Relaxed point defects in CdGeCu2Te2Se2 (Fmm2)

Each is one defect in a periodic cell, named by the atoms that it adds and removes. Nearby atoms may have rearranged, and its site needn't be the most stable one. Unless it was free, the lattice is the bulk crystal's, which may come from another functional.

Se in place of one Cd atom (Cd5Cu12Ge6Se13Te12, charge +2), relaxed in r2SCAN+rVV10:
48
Lattice="-8.4512 4.2035 5.7197 -8.4512 4.2035 -5.7197 -8.4512 -8.407 0" pbc="T T T"
Se -16.903 -4.087 -5.45
Te -14.878 0.014 -4.065
Te -14.736 -4.175 -3.957
Te -10.44 0.025 -4.041
Te -10.615 4.202 -3.948
Cu -19.002 -2.094 -2.572
Cu -14.803 -2.058 -2.573
Cu -10.535 -2.057 -2.58
Cu -14.805 2.06 -2.562
Cu -10.533 2.085 -2.536
Cu -6.38 2.12 -2.544
Se -21.162 -1.953 -1.486
Se -4.223 1.931 -1.452
Se -16.905 -2.269 -1.406
Se -8.439 -2.2 -1.43
Se -12.682 -1.918 -1.446
Se -12.67 1.919 -1.432
Se -16.9 2.219 -1.418
Se -8.457 2.263 -1.354
Cd -12.678 -4.189 -0.018
Ge -8.437 -4.148 0.007
Ge -21.152 -0.021 -0.021
Ge -4.191 -0.045 -0.042
Ge -16.885 4.159 0.042
Cd -12.665 4.198 -0.006
Ge -16.894 -4.197 0.098
Cd -16.977 -0.023 0.053
Ge -12.686 -0.011 0.065
Cd -8.403 -0.007 0.081
Te -14.876 -4.181 1.715
Te -10.441 -4.228 1.657
Te -10.674 -0.064 1.721
Te -14.713 0.015 1.704
Te -6.103 -0.049 1.739
Te -10.457 4.176 1.707
Te -14.886 4.263 1.681
Te -19.233 0.024 1.757
Cu -10.525 -2.171 3.138
Cu -19.008 -2.115 3.106
Cu -14.769 -2.07 3.143
Cu -10.529 2.04 3.111
Cu -14.815 2.142 3.08
Cu -6.394 2.076 3.072
Se -16.902 -1.771 4.156
Se -8.446 1.765 4.191
Se -12.686 2.245 4.208
Se -12.653 -2.279 4.264
Cd -12.648 0.002 5.692

Te in place of one Cu atom (Cd6Cu11Ge6Se12Te13, charge +3), loosely relaxed in r2SCAN+rVV10:
48
Lattice="-8.4512 4.2035 5.7197 -8.4512 4.2035 -5.7197 -8.4512 -8.407 0" pbc="T T T"
Te -14.778 0.32 -4.153
Te -14.734 -4.431 -4.025
Te -10.398 0.059 -4.028
Te -10.707 4.231 -4.02
Cu -19.372 -2.018 -2.755
Cu -10.259 -2.079 -2.735
Cu -10.587 2.147 -2.611
Cu -14.801 2.213 -2.46
Cu -6.361 2.025 -2.417
Te -14.75 -1.841 -2.315
Se -17.392 -2.325 -1.38
Se -8.31 -2.315 -1.41
Se -21.296 -1.964 -1.4
Se -4.213 1.848 -1.397
Se -12.659 1.903 -1.438
Se -8.52 2.231 -1.42
Se -16.931 2.283 -1.371
Se -12.204 -1.942 -1.334
Cd -20.917 4.102 -0.138
Cd -12.58 -4.326 0.032
Ge -8.468 -4.282 0.003
Cd -16.976 -0.022 0.017
Cd -8.471 -0.045 0.007
Cd -0.084 0.014 -0.027
Cd -12.652 4.158 -0.004
Ge -4.252 -0.078 0.074
Ge -21.128 -0.036 0.052
Ge -12.6 0.039 0.12
Ge -8.546 4.129 0.072
Ge -16.847 4.235 0.076
Te -14.889 -4.153 1.581
Te -14.697 -0.039 1.642
Te -10.386 -4.107 1.743
Te -6.258 0.036 1.727
Te -14.844 4.236 1.743
Te -19.166 -0.01 1.752
Te -10.634 0.075 1.77
Te -10.488 4.167 1.75
Cu -14.723 2.053 3.046
Cu -19.046 -2.135 3.13
Cu -14.822 -2.126 3.082
Cu -6.412 2.186 3.052
Cu -10.579 -2.013 3.189
Cu -10.542 2.138 3.242
Se -12.725 -2.347 4.237
Se -16.921 -1.975 4.227
Se -8.432 1.942 4.304
Se -12.693 2.229 4.284

Te in place of one Cu atom (Cd6Cu11Ge6Se12Te13, charge +1), loosely relaxed in r2SCAN+rVV10:
48
Lattice="-8.4512 4.2035 5.7197 -8.4512 4.2035 -5.7197 -8.4512 -8.407 0" pbc="T T T"
Te -10.476 0.058 -4.136
Te -10.688 4.179 -4.095
Te -14.682 -4.129 -4.028
Te -14.909 -0.069 -4.017
Cu -19.299 -2.098 -2.804
Cu -10.275 -2.055 -2.837
Cu -14.785 2.052 -2.663
Cu -10.602 2.094 -2.626
Cu -6.38 2.175 -2.63
Te -14.692 -2.217 -1.567
Se -8.337 -2.236 -1.482
Se -4.279 1.887 -1.457
Se -12.682 1.953 -1.457
Se -8.512 2.256 -1.47
Se -21.251 -1.949 -1.447
Se -16.881 2.307 -1.446
Se -17.427 -2.337 -1.284
Se -12.047 -1.903 -1.195
Cd -8.448 -8.277 -0.035
Ge -8.401 -4.164 -0.002
Ge -4.26 -0.057 0.01
Ge -21.147 -0.004 0.014
Cd -8.465 -0.001 -0.029
Cd -16.9 0.061 0.009
Ge -16.865 4.242 0.04
Cd -12.691 4.2 0.005
Cd -12.642 -4.357 0.084
Ge -12.517 0.109 0.116
Ge -8.619 4.102 0.105
Te -14.96 -4.189 1.659
Te -10.379 -4.158 1.712
Te -14.626 -0.054 1.651
Te -19.157 -0.001 1.689
Te -6.246 -0.027 1.678
Te -14.898 4.247 1.715
Te -10.573 0.09 1.814
Te -10.549 4.145 1.805
Cu -14.734 2.066 3.01
Cu -6.375 2.083 3.044
Cu -19.086 -2.098 3.103
Cu -14.812 -2.135 3.145
Cu -10.533 -2.069 3.138
Cu -10.509 2.121 3.307
Se -12.674 -2.323 4.216
Se -16.954 -1.87 4.208
Se -8.38 1.993 4.337
Se -12.701 2.217 4.268
Cd -12.745 -0.077 5.661

Te in place of one Cd atom (Cd5Cu12Ge6Se12Te13, charge +2), loosely relaxed in r2SCAN+rVV10:
48
Lattice="-8.4512 4.2035 5.7197 -8.4512 4.2035 -5.7197 -8.4512 -8.407 0" pbc="T T T"
Te -14.721 -4.17 -4.006
Te -14.875 0.018 -4.045
Te -10.459 0.036 -4.028
Te -10.649 4.224 -3.989
Cu -18.985 -2.086 -2.577
Cu -14.806 -2.075 -2.582
Cu -10.541 -2.037 -2.565
Cu -14.803 2.058 -2.555
Cu -6.363 2.155 -2.559
Cu -10.533 2.123 -2.549
Se -21.132 -1.973 -1.46
Se -16.899 -2.299 -1.403
Se -8.435 -2.161 -1.419
Se -12.692 -1.93 -1.44
Se -12.666 1.909 -1.435
Se -4.219 1.941 -1.45
Se -16.916 2.153 -1.42
Se -8.451 2.273 -1.368
Cd -12.685 -4.191 0.001
Ge -21.119 -0.015 -0.016
Ge -4.238 -0.025 -0.029
Cd -12.644 4.163 0.014
Ge -8.437 -4.073 0.056
Cd -16.958 -0.074 0.06
Ge -12.694 -0.009 0.064
Cd -8.422 0.03 0.097
Ge -16.894 4.035 0.091
Ge -8.444 4.198 0.107
Te -14.882 -4.165 1.738
Te -10.453 -4.213 1.67
Te -14.702 0.042 1.712
Te -10.696 -0.036 1.725
Te -10.443 4.21 1.748
Te -14.874 4.267 1.692
Te -6.127 -0.044 1.751
Te -19.215 0.056 1.758
Cu -10.556 -2.152 3.132
Cu -18.999 -2.061 3.128
Cu -14.776 -2.047 3.133
Cu -10.541 2.07 3.134
Cu -6.335 2.1 3.085
Cu -14.796 2.163 3.105
Se -16.893 -1.695 4.205
Se -8.427 1.626 4.174
Se -12.677 2.251 4.245
Se -12.673 -2.283 4.263
Te -8.486 4.108 5.598
Cd -12.664 -0.013 5.697

Te in place of one Cd atom (Cd5Cu12Ge6Se12Te13, charge +1, atomic moments summing to 0.7 μB), loosely relaxed in r2SCAN+rVV10:
48
Lattice="-8.4512 4.2035 5.7197 -8.4512 4.2035 -5.7197 -8.4512 -8.407 0" pbc="T T T"
Te -14.738 -4.14 -4.093
Te -14.864 0.023 -4.035
Te -10.426 0.072 -4.044
Te -10.698 4.278 -4.016
Cu -14.741 -2.093 -2.61
Cu -18.95 -2.018 -2.563
Cu -10.52 -1.982 -2.563
Cu -14.811 2.076 -2.573
Cu -10.574 2.169 -2.563
Cu -6.348 2.228 -2.62
Se -4.237 1.942 -1.47
Se -16.85 -2.331 -1.434
Se -8.423 -2.193 -1.395
Se -21.069 -1.967 -1.404
Se -12.662 -1.928 -1.426
Se -12.688 1.888 -1.433
Se -16.917 2.06 -1.413
Se -8.464 2.266 -1.413
Cd -12.682 -4.209 -0.011
Ge -4.288 0.015 0.019
Cd -21.11 4.139 -0.016
Cd -12.663 4.135 -0.003
Ge -8.435 -4.132 0.067
Cd -16.914 -0.155 0.068
Ge -21.129 -0.006 0.075
Ge -12.68 -0.023 0.095
Cd -8.501 0.036 0.084
Ge -16.848 3.932 0.108
Ge -8.429 4.175 0.082
Te -14.875 -4.136 1.743
Te -10.456 -4.146 1.684
Te -14.695 0.033 1.742
Te -6.206 -0.015 1.728
Te -14.856 4.259 1.729
Te -10.451 4.277 1.698
Te -19.138 0.108 1.751
Te -10.714 0.144 1.787
Cu -19.001 -2.004 3.121
Cu -10.55 -2.038 3.099
Cu -6.214 2.143 3.086
Cu -14.785 2.156 3.136
Cu -14.803 -2.032 3.203
Cu -10.453 2.332 3.388
Se -8.321 1.364 4.023
Se -12.657 -2.311 4.268
Se -16.92 -1.83 4.31
Se -12.674 2.27 4.313
Te -8.913 3.75 5.263

Te in place of one Ge atom (Cd6Cu12Ge5Se12Te13, charge +1, atomic moments summing to 0.8 μB), loosely relaxed in r2SCAN+rVV10:
48
Lattice="-8.4512 4.2035 5.7197 -8.4512 4.2035 -5.7197 -8.4512 -8.407 0" pbc="T T T"
Cd -8.44 4.189 -5.68
Te -10.49 -0.072 -4.058
Te -14.855 0.121 -4.085
Te -14.648 -4.156 -4.008
Te -10.666 4.238 -3.996
Cu -19.011 -1.998 -2.682
Cu -14.716 -1.969 -2.699
Cu -10.6 2.051 -2.691
Cu -6.311 2.095 -2.677
Cu -10.582 -2.131 -2.572
Cu -14.778 2.143 -2.562
Se -16.856 -1.932 -1.712
Se -8.463 1.95 -1.66
Se -8.469 -2.337 -1.446
Se -21.077 -1.977 -1.409
Se -12.687 -1.924 -1.434
Se -12.661 1.909 -1.442
Se -4.273 1.935 -1.398
Se -16.902 2.304 -1.438
Cd -12.752 -4.191 -0.002
Cd -8.448 -0.111 0.002
Cd -16.875 0.062 -0.011
Cd -12.622 4.15 0.013
Te -8.517 4.162 0.017
Ge -8.458 -4.231 0.057
Ge -21.092 -0.043 0.071
Ge -12.661 -0.004 0.07
Ge -4.239 0 0.097
Ge -16.892 4.175 0.087
Te -10.495 -4.111 1.638
Te -19.083 -0.004 1.699
Te -14.671 -0.005 1.705
Te -6.247 0.028 1.722
Te -10.654 0.058 1.717
Te -14.863 4.169 1.687
Te -14.845 -4.197 1.894
Te -10.57 4.168 1.951
Cu -10.539 -2.056 3.12
Cu -14.828 2.082 3.125
Cu -19.067 -2.045 3.198
Cu -14.779 -2.04 3.217
Cu -6.318 2.06 3.245
Cu -10.6 2.047 3.311
Se -12.642 -2.338 4.272
Se -16.93 -1.954 4.315
Se -12.756 2.276 4.327
Se -8.447 1.911 4.36
Cd -12.662 -0.052 5.641

Cu in place of one Se atom (Cd6Cu13Ge6Se11Te12, charge +1), relaxed in r2SCAN+rVV10:
48
Lattice="-8.4512 4.2035 5.7197 -8.4512 4.2035 -5.7197 -8.4512 -8.407 0" pbc="T T T"
Cd -12.713 0.01 -5.662
Te -14.781 -4.162 -4.128
Te -14.974 0.037 -4.08
Te -10.543 4.233 -4.14
Te -10.47 0.003 -3.983
Cu -19.022 -2.119 -2.667
Cu -14.795 -2.069 -2.669
Cu -10.547 2.153 -2.628
Cu -6.381 2.183 -2.624
Cu -10.578 -2.046 -2.503
Cu -14.782 2.078 -2.509
Se -16.903 -2.265 -1.458
Se -8.451 -2.273 -1.436
Se -21.114 -1.985 -1.447
Se -12.736 -1.952 -1.419
Se -12.649 1.907 -1.404
Se -16.887 2.243 -1.35
Se -8.476 2.279 -1.405
Se -4.321 1.99 -1.327
Ge -8.459 -4.41 -0.145
Cd -16.891 -0.051 0.033
Cd -8.429 -0.035 0.018
Cd -12.664 4.187 0.015
Ge -16.911 -4.172 0.052
Cd -12.685 -4.14 0.138
Ge -21.097 -0.12 0.121
Ge -12.654 -0.04 0.084
Ge -4.226 -0.009 0.099
Ge -16.895 4.183 0.121
Te -10.389 -4.199 1.66
Te -10.649 -0.004 1.745
Te -14.87 4.245 1.743
Te -14.955 -4.209 1.809
Te -19.066 0.007 1.838
Te -14.682 0.026 1.784
Te -6.215 -0.025 1.758
Te -10.441 4.129 1.752
Cu -19.271 -2.195 3.056
Cu -14.499 -2.127 3.093
Cu -10.505 -2.123 3.156
Cu -10.55 2.043 3.239
Cu -6.365 2.049 3.21
Cu -14.804 2.159 3.169
Cu -16.893 -1.768 3.77
Se -12.695 2.289 4.311
Se -12.553 -2.343 4.408
Se -8.449 1.934 4.394
Cd -16.891 -3.877 5.358

Cu in place of one Se atom (Cd6Cu13Ge6Se11Te12, charge -1), loosely relaxed in r2SCAN+rVV10:
48
Lattice="-8.4512 4.2035 5.7197 -8.4512 4.2035 -5.7197 -8.4512 -8.407 0" pbc="T T T"
Cd -12.734 0.006 -5.651
Te -14.881 -4.187 -4.236
Te -10.485 4.192 -4.165
Te -14.963 0.013 -4.027
Te -10.471 -0.032 -4.018
Cu -18.999 -2.159 -2.683
Cu -14.786 -2.172 -2.671
Cu -6.361 2.177 -2.692
Cu -10.514 2.124 -2.645
Cu -10.534 -2.073 -2.485
Cu -14.784 2.033 -2.511
Se -21.095 -1.968 -1.466
Se -16.893 -2.255 -1.43
Se -12.729 -1.995 -1.423
Se -12.644 1.797 -1.413
Se -4.254 1.903 -1.4
Se -16.899 2.205 -1.359
Se -8.445 2.256 -1.412
Se -8.447 -1.944 -1.295
Ge -8.402 -4.177 -0.194
Cd -12.715 4.126 -0.128
Ge -16.908 -4.196 0.03
Cd -12.596 -4.233 0.051
Ge -12.727 -0.106 0.15
Cd -16.932 -0.044 0.09
Ge -4.206 -0.005 0.138
Ge -16.902 4.188 0.075
Ge -21.099 -0.151 0.193
Cd -8.468 0.167 0.23
Te -10.51 4.108 1.604
Te -14.885 -4.292 1.676
Te -10.353 -4.199 1.659
Te -14.849 4.216 1.669
Te -6.176 -0.031 1.833
Te -10.739 0.01 1.85
Te -19.024 -0.112 2.008
Te -14.794 -0.049 1.957
Cu -14.59 -2.297 3.153
Cu -10.556 -2.156 3.17
Cu -6.386 2.069 3.236
Cu -14.839 2.18 3.198
Cu -18.997 -2.39 3.261
Cu -10.55 2.133 3.253
Cu -16.836 -1.352 3.598
Se -12.711 2.298 4.343
Se -8.461 1.963 4.416
Se -12.6 -2.376 4.459
Cd -17.04 -3.562 4.952

Cu in place of one Se atom (Cd6Cu13Ge6Se11Te12, charge -3), loosely relaxed in r2SCAN+rVV10:
48
Lattice="-8.4512 4.2035 5.7197 -8.4512 4.2035 -5.7197 -8.4512 -8.407 0" pbc="T T T"
Te -10.43 4.289 -4.271
Te -14.915 -4.221 -4.239
Te -14.974 0.033 -4.052
Te -10.425 -0.028 -4.084
Cu -10.4 2.186 -2.82
Cu -14.749 -2.176 -2.727
Cu -18.984 -2.136 -2.679
Cu -6.346 2.143 -2.701
Cu -14.714 2.109 -2.623
Cu -10.495 -2.083 -2.543
Se -12.489 2.039 -1.67
Se -16.863 -2.234 -1.455
Se -12.687 -1.947 -1.498
Se -21.072 -1.934 -1.43
Se -4.239 1.953 -1.437
Se -16.847 2.218 -1.423
Se -8.429 2.28 -1.439
Se -8.495 -1.857 -1.222
Ge -8.494 -4.123 -0.166
Cd -12.679 4.144 -0.17
Ge -16.871 -4.171 0.012
Cd -4.285 -4.175 0.036
Cd -12.554 -4.129 -0.036
Ge -13.043 0.132 -0.003
Ge -16.849 4.195 0.018
Cd -16.778 -0.012 0.071
Ge -4.2 0.031 0.083
Ge -21.076 -0.133 0.27
Cd -8.621 0.26 0.299
Te -14.828 -4.251 1.621
Te -10.472 4.076 1.595
Te -10.407 -4.151 1.712
Te -6.201 0.056 1.745
Te -14.824 4.155 1.666
Te -10.923 -0.037 1.78
Te -18.907 -0.11 1.95
Te -15.014 -0.213 2.247
Cu -19.017 -2.398 3.197
Cu -10.593 -2.128 3.234
Cu -10.534 2.04 3.19
Cu -6.339 2.133 3.206
Cu -14.896 2.117 3.256
Cu -14.795 -2.5 3.444
Cu -16.924 -1.275 3.636
Se -12.703 2.319 4.301
Se -8.425 1.984 4.388
Se -12.647 -2.386 4.495
Cd -16.979 -3.499 4.939

Cu in place of one Te atom (Cd6Cu13Ge6Se12Te11, charge -1), loosely relaxed in r2SCAN+rVV10:
48
Lattice="-8.4512 4.2035 5.7197 -8.4512 4.2035 -5.7197 -8.4512 -8.407 0" pbc="T T T"
Cd -15.894 -4.189 -4.762
Te -10.417 4.21 -4.153
Te -14.922 -0.241 -3.965
Te -10.455 -0.027 -4.008
Cu -13.355 -4.05 -3.52
Cu -10.637 -2.227 -2.707
Cu -19.033 -2.141 -2.707
Cu -15.026 -2.627 -2.618
Cu -14.762 1.945 -2.616
Cu -10.591 2.16 -2.646
Cu -6.441 2.685 -2.622
Se -12.824 -2.057 -1.582
Se -21.132 -2.035 -1.554
Se -8.497 -2.304 -1.474
Se -4.273 1.974 -1.481
Se -17.019 -2.287 -1.364
Se -12.661 1.976 -1.425
Se -16.888 2.314 -1.449
Se -8.495 2.286 -1.404
Ge -21.579 -0.042 -0.197
Ge -8.425 -4.252 0.024
Cd -12.715 -4.207 0.004
Cd -16.925 0.048 -0.027
Ge -12.68 -0.039 0.001
Cd -8.412 -0.043 -0.004
Ge -4.121 0.007 0.036
Cd -21.155 4.137 0.015
Cd -12.697 4.215 0.045
Ge -8.51 4.18 0.12
Ge -16.869 4.267 0.063
Te -19.305 -0.134 1.6
Te -14.927 -4.183 1.735
Te -10.453 -4.177 1.673
Te -6.168 -0.101 1.682
Te -14.721 0.112 1.703
Te -10.649 0.102 1.688
Te -10.48 4.206 1.783
Te -14.902 4.518 1.799
Cu -10.508 -2.038 3.037
Cu -14.844 -2.012 3.128
Cu -6.418 2.017 3.102
Cu -14.808 2.27 3.109
Cu -18.917 -2.1 3.252
Cu -10.477 2.131 3.283
Se -12.645 -2.245 4.163
Se -12.7 2.241 4.324
Se -16.844 -2.1 4.505
Se -8.381 2.084 4.498

Cu in place of one Te atom (Cd6Cu13Ge6Se12Te11, charge -3), loosely relaxed in r2SCAN+rVV10:
48
Lattice="-8.4512 4.2035 5.7197 -8.4512 4.2035 -5.7197 -8.4512 -8.407 0" pbc="T T T"
Cd -7.675 3.519 -4.752
Te -10.5 4.325 -4.255
Te -14.957 0.028 -4.05
Te -10.497 0.032 -4
Cu -14.111 -4.003 -3.488
Cu -10.605 -2.212 -2.829
Cu -19.251 -2.101 -2.686
Cu -10.615 2.283 -2.729
Cu -6.486 2.25 -2.69
Cu -14.716 2.145 -2.64
Cu -15.136 -1.918 -2.454
Se -12.924 -2.568 -2.012
Se -4.28 1.901 -1.581
Se -17.158 -2.375 -1.455
Se -8.553 -2.269 -1.475
Se -16.875 2.252 -1.483
Se -12.636 2.079 -1.434
Se -8.55 2.201 -1.412
Se -21.219 -1.862 -1.341
Ge -12.45 -0.166 -0.184
Cd -12.771 -4.305 -0.065
Cd -16.721 -0.068 -0.082
Ge -8.517 -4.234 -0.019
Ge -4.197 0.003 -0.003
Ge -16.922 4.146 0.039
Cd -12.671 4.27 0.003
Cd -8.481 -0.066 0.071
Ge -8.512 4.129 0.076
Ge -21.339 0.136 0.208
Te -18.966 -0.103 1.497
Te -14.534 0.05 1.585
Te -10.53 -4.154 1.657
Te -14.938 -4.124 1.722
Te -6.194 0.087 1.676
Te -14.924 4.242 1.723
Te -10.614 0.167 1.805
Te -10.47 4.244 1.772
Cu -14.829 -1.962 3.133
Cu -10.545 -2.037 3.076
Cu -14.865 2.09 3.1
Cu -18.884 -2.026 3.194
Cu -6.388 2.168 3.173
Cu -10.528 2.215 3.294
Se -12.65 -2.237 4.217
Se -12.757 2.234 4.296
Se -16.843 -2.058 4.478
Se -8.425 1.997 4.474
Cd -12.7 -0.066 5.686

Cu in place of one Te atom (Cd6Cu13Ge6Se12Te11, charge -2, atomic moments summing to 0.7 μB), loosely relaxed in r2SCAN+rVV10:
48
Lattice="-8.4512 4.2035 5.7197 -8.4512 4.2035 -5.7197 -8.4512 -8.407 0" pbc="T T T"
Cd -7.676 3.511 -4.801
Te -10.501 4.324 -4.207
Te -14.966 0.035 -4.052
Te -10.484 0.044 -4.004
Cu -14.102 -4.004 -3.516
Cu -10.608 -2.203 -2.842
Cu -19.208 -2.055 -2.702
Cu -6.487 2.227 -2.669
Cu -10.621 2.273 -2.691
Cu -14.743 2.143 -2.621
Cu -15.128 -1.922 -2.462
Se -12.922 -2.574 -2.026
Se -4.272 1.897 -1.569
Se -17.141 -2.368 -1.456
Se -8.562 -2.254 -1.489
Se -16.897 2.245 -1.467
Se -21.203 -1.873 -1.375
Se -12.651 2.046 -1.429
Se -8.54 2.226 -1.418
Ge -12.467 -0.182 -0.169
Cd -12.762 -4.297 -0.064
Cd -16.703 -0.073 -0.081
Ge -8.514 -4.219 -0.032
Ge -4.189 -0.002 0.003
Ge -16.921 4.148 0.032
Cd -12.645 4.252 -0.015
Cd -8.46 -0.063 0.07
Ge -8.502 4.145 0.09
Ge -21.303 0.06 0.193
Te -18.972 -0.098 1.486
Te -10.527 -4.12 1.642
Te -14.551 0.059 1.612
Te -14.927 -4.111 1.719
Te -6.179 0.081 1.689
Te -14.906 4.26 1.701
Te -10.606 0.16 1.808
Te -10.468 4.233 1.775
Cu -10.576 -2.026 3.099
Cu -14.87 2.108 3.097
Cu -18.901 -2.023 3.173
Cu -14.842 -1.961 3.15
Cu -6.39 2.177 3.167
Cu -10.552 2.195 3.298
Se -12.69 -2.27 4.256
Se -12.767 2.239 4.301
Se -16.875 -2.045 4.467
Se -8.428 1.993 4.457
Cd -12.703 -0.06 5.702

Cu in place of one Ge atom (Cd6Cu13Ge5Se12Te12, charge -3), loosely relaxed in r2SCAN+rVV10:
48
Lattice="-8.4512 4.2035 5.7197 -8.4512 4.2035 -5.7197 -8.4512 -8.407 0" pbc="T T T"
Te -14.689 -4.223 -4.008
Te -14.858 0.033 -4.037
Te -10.453 0.033 -4.018
Te -10.65 4.237 -3.989
Cu -14.848 -2.1 -2.62
Cu -10.576 -2.067 -2.574
Cu -18.981 -2.042 -2.585
Cu -14.768 2.116 -2.573
Cu -6.395 2.071 -2.562
Cu -10.514 2.123 -2.543
Se -16.905 -2.282 -1.441
Se -8.458 -2.27 -1.403
Se -21.107 -1.972 -1.405
Se -12.72 -1.938 -1.445
Se -12.655 1.924 -1.413
Se -4.256 1.939 -1.418
Se -16.907 2.24 -1.422
Se -8.45 2.292 -1.38
Cd -16.915 -0.111 -0.072
Cd -8.436 0.077 -0.062
Cu -16.906 -4.173 0.006
Cd -21.099 4.177 -0.017
Cd -12.813 -4.21 0.074
Ge -8.443 -4.229 0.056
Ge -21.117 -0.025 0.066
Ge -12.675 -0.02 0.065
Ge -4.221 0.002 0.069
Ge -16.89 4.183 0.06
Cd -12.527 4.191 0.102
Te -10.488 -4.172 1.649
Te -14.978 -4.21 1.687
Te -19.105 0.022 1.73
Te -14.702 -0.008 1.7
Te -10.653 0.027 1.714
Te -6.235 0.013 1.726
Te -14.858 4.212 1.665
Te -10.357 4.204 1.704
Cu -19.049 -2.134 3.111
Cu -14.785 -2.148 3.094
Cu -10.558 -2.091 3.129
Cu -14.824 2.106 3.106
Cu -6.314 2.145 3.133
Cu -10.585 2.153 3.134
Se -12.668 -2.287 4.292
Se -16.916 -1.943 4.255
Se -8.455 1.897 4.277
Se -12.725 2.253 4.304
Cd -8.451 4.188 5.689

Cu in place of one Ge atom (Cd6Cu13Ge5Se12Te12, charge -1, atomic moments summing to 1.6 μB), loosely relaxed in r2SCAN+rVV10:
48
Lattice="-8.4512 4.2035 5.7197 -8.4512 4.2035 -5.7197 -8.4512 -8.407 0" pbc="T T T"
Te -14.683 -4.211 -4
Te -10.442 0.002 -4.013
Te -14.871 0.058 -4.033
Te -10.654 4.251 -3.999
Cu -14.842 -2.063 -2.628
Cu -10.596 -2.102 -2.573
Cu -18.974 -2.034 -2.571
Cu -14.788 2.138 -2.571
Cu -10.535 2.125 -2.596
Cu -6.402 2.067 -2.57
Se -16.894 -2.266 -1.429
Se -8.464 -2.279 -1.412
Se -21.108 -1.948 -1.41
Se -12.727 -1.941 -1.431
Se -12.658 1.92 -1.43
Se -4.271 1.928 -1.409
Se -16.911 2.241 -1.418
Se -8.479 2.285 -1.413
Cd -8.437 0.06 -0.084
Cu -16.872 -4.196 -0.024
Cd -16.898 -0.084 -0.034
Cd -21.09 4.181 -0.013
Cd -12.807 -4.204 0.06
Ge -8.453 -4.219 0.055
Ge -21.113 -0.013 0.077
Ge -12.68 -0.015 0.066
Ge -4.218 -0.013 0.069
Ge -16.883 4.169 0.066
Cd -12.531 4.172 0.066
Te -15.005 -4.206 1.705
Te -10.491 -4.17 1.678
Te -19.109 -0.003 1.728
Te -14.688 -0.02 1.716
Te -10.641 0.036 1.694
Te -6.241 0.023 1.703
Te -14.846 4.205 1.668
Te -10.322 4.219 1.701
Cu -19.072 -2.152 3.143
Cu -14.784 -2.158 3.122
Cu -10.55 -2.072 3.124
Cu -14.819 2.098 3.113
Cu -6.308 2.132 3.144
Cu -10.589 2.151 3.123
Se -12.664 -2.288 4.297
Se -16.921 -1.934 4.275
Se -8.454 1.89 4.289
Se -12.709 2.257 4.289
Cd -8.443 4.185 5.701

Cu in place of one Ge atom (Cd6Cu13Ge5Se12Te12, charge -2, atomic moments summing to 0.8 μB), loosely relaxed in r2SCAN+rVV10:
48
Lattice="-8.4512 4.2035 5.7197 -8.4512 4.2035 -5.7197 -8.4512 -8.407 0" pbc="T T T"
Te -14.69 -4.217 -4.004
Te -14.874 0.032 -4.037
Te -10.442 0.016 -4.015
Te -10.644 4.243 -3.995
Cu -14.87 -2.087 -2.607
Cu -10.593 -2.077 -2.564
Cu -19.007 -2.019 -2.621
Cu -14.773 2.109 -2.571
Cu -10.517 2.124 -2.569
Cu -6.391 2.066 -2.568
Se -16.952 -2.261 -1.443
Se -8.459 -2.275 -1.412
Se -21.115 -1.963 -1.407
Se -12.74 -1.933 -1.436
Se -12.652 1.921 -1.42
Se -4.255 1.929 -1.421
Se -16.906 2.243 -1.422
Se -8.459 2.271 -1.391
Cd -16.906 -0.091 -0.052
Cd -8.426 0.058 -0.058
Cu -16.861 -4.175 -0.031
Cd -21.089 4.169 -0.014
Cd -12.822 -4.216 0.057
Ge -8.453 -4.219 0.055
Ge -21.118 -0.028 0.076
Ge -12.676 -0.011 0.066
Ge -4.212 -0.008 0.074
Ge -16.879 4.174 0.064
Cd -12.507 4.192 0.078
Te -10.503 -4.145 1.64
Te -15.005 -4.215 1.714
Te -19.107 0.027 1.728
Te -14.69 -0.012 1.715
Te -10.653 0.034 1.706
Te -6.226 0.005 1.722
Te -14.838 4.207 1.668
Te -10.298 4.21 1.712
Cu -14.797 -2.152 3.119
Cu -19.062 -2.134 3.106
Cu -10.558 -2.073 3.135
Cu -14.816 2.106 3.114
Cu -6.318 2.136 3.136
Cu -10.581 2.153 3.135
Se -12.672 -2.301 4.297
Se -16.926 -1.936 4.272
Se -8.449 1.89 4.29
Se -12.706 2.253 4.294
Cd -8.444 4.185 5.696

Cd in place of one Se atom (Cd7Cu12Ge6Se11Te12, charge -2), relaxed in r2SCAN+rVV10:
48
Lattice="-8.4512 4.2035 5.7197 -8.4512 4.2035 -5.7197 -8.4512 -8.407 0" pbc="T T T"
Te -14.876 -4.206 -4.107
Te -10.549 4.248 -4.136
Te -10.476 -0.024 -4.019
Te -14.923 0.076 -3.986
Cu -19.024 -2.095 -2.664
Cu -14.8 -2.118 -2.674
Cu -10.537 2.15 -2.69
Cu -14.751 2.138 -2.559
Cu -6.408 2.128 -2.639
Cu -10.513 -2.078 -2.492
Se -16.915 -2.22 -1.462
Se -12.72 -1.958 -1.474
Se -12.607 2.03 -1.507
Se -8.496 2.31 -1.451
Se -21.089 -1.881 -1.419
Se -4.332 1.972 -1.397
Se -16.865 2.245 -1.399
Se -8.447 -1.948 -1.27
Ge -8.4 -4.131 -0.091
Cd -12.709 4.25 -0.112
Ge -16.903 -4.143 -0.003
Cd -12.564 -4.134 -0.005
Cd -4.283 -4.086 0.048
Cd -16.932 -0.004 0.007
Ge -12.773 0.054 0.043
Ge -4.221 0.03 0.085
Ge -16.898 4.176 0.085
Ge -21.087 0.037 0.199
Cd -8.477 0.221 0.179
Te -14.857 -4.333 1.618
Te -10.485 4.041 1.597
Te -10.39 -4.149 1.693
Te -14.858 4.2 1.69
Te -10.736 -0.017 1.752
Te -6.197 0.038 1.757
Te -14.839 -0.053 1.863
Te -18.933 -0.073 1.952
Cu -19.369 -2.336 2.917
Cu -14.356 -2.285 2.878
Cu -10.535 -2.102 3.194
Cu -10.553 2.042 3.217
Cu -14.869 2.119 3.184
Cu -6.332 2.089 3.26
Cd -16.879 -1.79 3.667
Se -12.705 2.338 4.275
Se -12.6 -2.173 4.399
Se -8.446 1.912 4.375
Cd -16.919 -3.921 5.321
